Relaxed surfaces of AlSc3O6 (Ia-3)

Miller indices refer to the conventional cell with roughly a = 9.6 Å. A slab's termination, or an adsorbate's site, needn't be the most stable one. Unless it was free, the lattice is the bulk crystal's, which may come from another functional.

A (332) slab (20 Al, 120 O and 60 Sc atoms), relaxed in r2SCAN with the first 84 atoms held:
200
Lattice="13.5814 0 0 0 15.9256 0 0 0 26.1253" pbc="T T F"
Sc 5.093 3.962 10.989
Sc 11.884 3.962 10.989
O 11.643 15.365 11.049
O 5.176 15.884 11.02
Sc 7.058 0.838 11.097
Sc 1.965 3.505 11.069
O 0.286 4.731 11.085
O 5.296 7.492 11.133
O 8.248 7.556 11.122
O 13.544 12.367 11.106
O 8.691 15.397 11.106
O 10.472 12.847 11.158
Al 3.395 0.724 11.339
Al 10.186 0.724 11.339
O 3.433 12.296 11.255
O 3.358 5.077 11.423
O 9.9 4.526 11.52
O 1.495 9.881 11.545
Sc 13.314 0.61 11.581
O 8.729 2.008 11.629
O 11.681 1.976 11.572
O 6.828 5.007 11.572
O 12.124 9.818 11.556
O 6.505 12.642 11.593
Sc 4.825 13.868 11.609
O 1.615 1.489 11.658
Sc 1.698 13.412 11.69
Sc 8.488 13.412 11.69
O 5.01 10.125 11.976
Sc 10.454 10.972 12.121
Sc 12.151 13.64 12.093
O 13.258 6.992 12.193
O 3.072 14.897 12.165
Al 0 10.858 12.363
Al 6.791 10.858 12.363
O 0.323 14.724 12.533
O 10.509 6.819 12.56
Sc 1.43 8.077 12.633
Sc 3.128 10.744 12.605
O 8.571 11.592 12.75
Sc 5.093 8.305 13.036
Sc 11.884 8.305 13.036
O 4.852 3.783 13.097
O 11.966 4.302 13.067
Sc 0.268 5.181 13.144
Sc 8.756 7.849 13.117
O 7.076 9.074 13.133
O 6.753 0.784 13.153
O 3.681 1.265 13.205
O 1.901 3.815 13.153
O 12.087 11.835 13.181
O 1.457 11.899 13.169
O 10.223 0.714 13.303
Al 3.395 5.067 13.386
Al 10.186 5.067 13.386
O 10.149 9.42 13.47
O 13.296 1.06 13.64
Sc 6.523 4.953 13.629
O 4.89 6.32 13.62
O 3.11 8.869 13.568
O 0.037 9.35 13.62
O 5.334 14.161 13.604
O 8.285 14.225 13.592
Sc 1.698 1.829 13.737
Sc 8.488 1.829 13.737
Sc 11.616 2.286 13.656
O 8.406 5.832 13.706
O 1.938 6.352 13.676
O 11.801 14.468 14.023
Sc 5.361 2.058 14.14
O 9.863 3.315 14.213
O 6.468 11.336 14.24
Sc 3.663 15.316 14.168
Al 0 15.202 14.41
Al 6.791 15.202 14.41
O 7.114 3.142 14.58
O 3.719 11.163 14.608
Sc 8.221 12.42 14.68
Sc 9.918 15.088 14.652
O 1.78 0.009 14.797
O 11.643 8.126 15.144
O 5.176 8.645 15.115
Sc 5.093 12.648 15.083
Sc 11.884 12.648 15.083
O 1.495 1.058 7.506
O 12.097 1.059 7.539
O 5.139 1.625 7.978
Sc 10.592 2.201 8.214
O 8.464 2.669 8.332
O 13.378 14.083 8.26
Al 0.004 1.955 8.464
Sc 3.036 1.992 8.508
Al 6.831 1.997 8.513
O 10.484 13.894 8.576
Sc 1.393 15.281 8.563
Sc 11.904 15.375 8.836
O 1.791 10.984 8.932
O 11.947 11.43 8.86
O 7.116 0.223 8.96
Sc 0.197 12.292 9.047
Sc 5.071 15.643 9.014
O 1.4 3.013 9.094
O 12.14 3.046 9.069
O 6.752 8.086 9.07
O 4.711 11.14 9.076
Sc 8.844 14.986 9.117
O 10.222 8.152 9.344
O 3.531 8.47 9.287
O 10.163 0.665 9.396
O 13.33 8.228 9.436
Al 10.403 12.284 9.426
O 3.112 0.174 9.476
O 5.284 5.446 9.542
O 8.304 5.58 9.506
Al 3.199 12 9.464
O 8.256 13.079 9.545
O 2.065 13.47 9.488
O 5.119 13.731 9.455
O 0.057 0.481 9.579
Sc 1.639 9.022 9.642
Sc 11.681 9.445 9.563
Sc 6.425 12.152 9.624
Sc 8.417 8.99 9.751
Sc 5.301 9.259 9.917
O 11.862 5.866 10.052
Sc 3.759 6.628 10.146
O 9.839 10.645 10.065
O 6.526 2.597 10.19
Al 6.789 6.497 10.154
Sc 9.974 6.417 10.445
O 3.727 2.439 10.514
Sc 8.247 3.87 10.478
Al 13.463 6.581 10.451
O 7.076 10.404 10.499
O 1.71 7.167 10.665
Sc 1.983 12.123 15.143
O 8.234 0.31 15.24
O 13.562 5.063 15.186
Sc 7.067 9.493 15.196
O 0.314 13.375 15.183
O 5.3 0.244 15.253
O 3.447 5.011 15.298
O 10.442 5.581 15.26
O 8.682 8.104 15.302
O 3.332 13.735 15.435
Al 3.408 9.287 15.478
Al 10.186 9.356 15.486
O 9.917 13.185 15.534
O 1.498 2.594 15.626
O 12.1 2.562 15.628
Sc 4.728 6.619 15.602
O 6.48 5.608 15.715
Sc 8.485 6.063 15.731
Sc 13.302 9.24 15.743
O 8.742 10.705 15.659
O 11.634 10.69 15.686
O 6.841 13.7 15.698
O 1.663 10.13 15.751
Sc 1.684 6.165 15.876
O 5.128 2.936 16.141
Sc 12.212 6.24 16.112
O 3.066 7.617 16.139
Sc 10.427 3.703 16.349
O 13.285 15.627 16.263
Al 6.934 3.357 16.38
O 0.224 7.467 16.445
Sc 3.029 3.468 16.595
Al 0.008 3.625 16.615
O 10.527 15.415 16.66
Sc 1.476 0.847 16.845
O 8.441 4.264 16.764
Sc 11.948 1.126 16.999
Sc 0.344 13.884 17.129
Sc 8.722 0.607 17.226
Sc 5.113 0.994 17.163
O 1.523 4.602 17.245
O 12.068 4.589 17.245
O 6.778 9.661 17.212
O 4.791 12.511 17.152
O 12.027 13.077 17.244
O 1.952 12.424 17.325
Al 10.072 13.723 17.307
Al 3.446 13.891 17.27
O 7.04 1.794 17.38
O 10.145 1.974 17.433
O 10.166 9.486 17.431
O 3.679 9.903 17.404
O 3.263 1.628 17.467
O 0.016 2.034 17.685
Sc 1.78 10.481 17.693
Sc 8.535 10.682 17.713
Sc 11.541 10.981 17.684
Sc 6.601 13.716 17.748
O 2.022 14.927 17.675
O 13.394 10.18 17.768
O 4.901 14.941 17.826
O 8.465 14.576 17.899
Sc 5.392 10.765 17.963
O 9.852 12.14 18.143
O 6.966 11.921 18.559
